Relaxed structures: Fm-3m TiN(100) on Fm-3m NaH(100)

5 cells of TiN(100) on 4 of NaH(100), with [031] along [011]; the film is strained by +0.6% and +0.6% in the plane and +0.0% along its normal. The learned potential PET-MAD placed the film on the substrate, for up to three pairs of terminations. DFT then relaxed up to 6 Å on each side of the interface, with the rest of the substrate held and the rest of the film rigid, and the same atoms of each slab alone.

The strained slab of Fm-3m TiN(100) alone (30 N and 30 Ti atoms), relaxed in r2SCAN+rVV10:
60
Lattice="6.7302 0 0 0 6.7302 0 0 0 24" pbc="T T F"
N 1.033 1.317 6.691
N 3.725 2.663 6.691
N 6.417 4.009 6.691
N 2.379 5.355 6.691
N 5.071 6.701 6.691
Ti 3.052 0.644 6.861
Ti 5.744 1.99 6.861
Ti 1.706 3.336 6.861
Ti 4.398 4.682 6.861
Ti 0.36 6.028 6.861
N 3.052 0.644 8.83
N 5.744 1.99 8.83
N 1.706 3.336 8.83
N 4.398 4.682 8.83
N 0.36 6.029 8.83
Ti 1.033 1.317 8.864
Ti 3.725 2.663 8.864
Ti 6.417 4.01 8.864
Ti 2.379 5.355 8.864
Ti 5.071 6.702 8.864
Ti 3.052 0.644 10.918
Ti 5.744 1.99 10.919
Ti 1.706 3.337 10.919
Ti 4.398 4.682 10.919
Ti 0.36 6.028 10.919
N 1.033 1.317 10.973
N 3.725 2.663 10.973
N 6.417 4.009 10.973
N 2.379 5.356 10.973
N 5.071 6.701 10.973
N 3.054 0.645 13.042
N 5.746 1.991 13.042
N 1.707 3.337 13.042
N 4.4 4.683 13.042
N 0.361 6.029 13.042
Ti 1.032 1.318 13.071
Ti 3.724 2.664 13.071
Ti 6.416 4.01 13.071
Ti 2.378 5.356 13.071
Ti 5.07 6.702 13.071
Ti 3.051 0.643 15.148
Ti 5.744 1.989 15.148
Ti 1.705 3.335 15.148
Ti 4.397 4.681 15.148
Ti 0.359 6.027 15.148
N 1.034 1.317 15.168
N 3.726 2.663 15.168
N 6.418 4.009 15.168
N 2.38 5.355 15.168
N 5.072 6.701 15.168
Ti 1.034 1.315 17.143
Ti 3.727 2.662 17.143
Ti 6.419 4.008 17.143
Ti 2.381 5.354 17.143
Ti 5.073 6.7 17.143
N 3.055 0.645 17.319
N 5.747 1.991 17.319
N 1.709 3.337 17.319
N 4.401 4.683 17.319
N 0.363 6.029 17.319
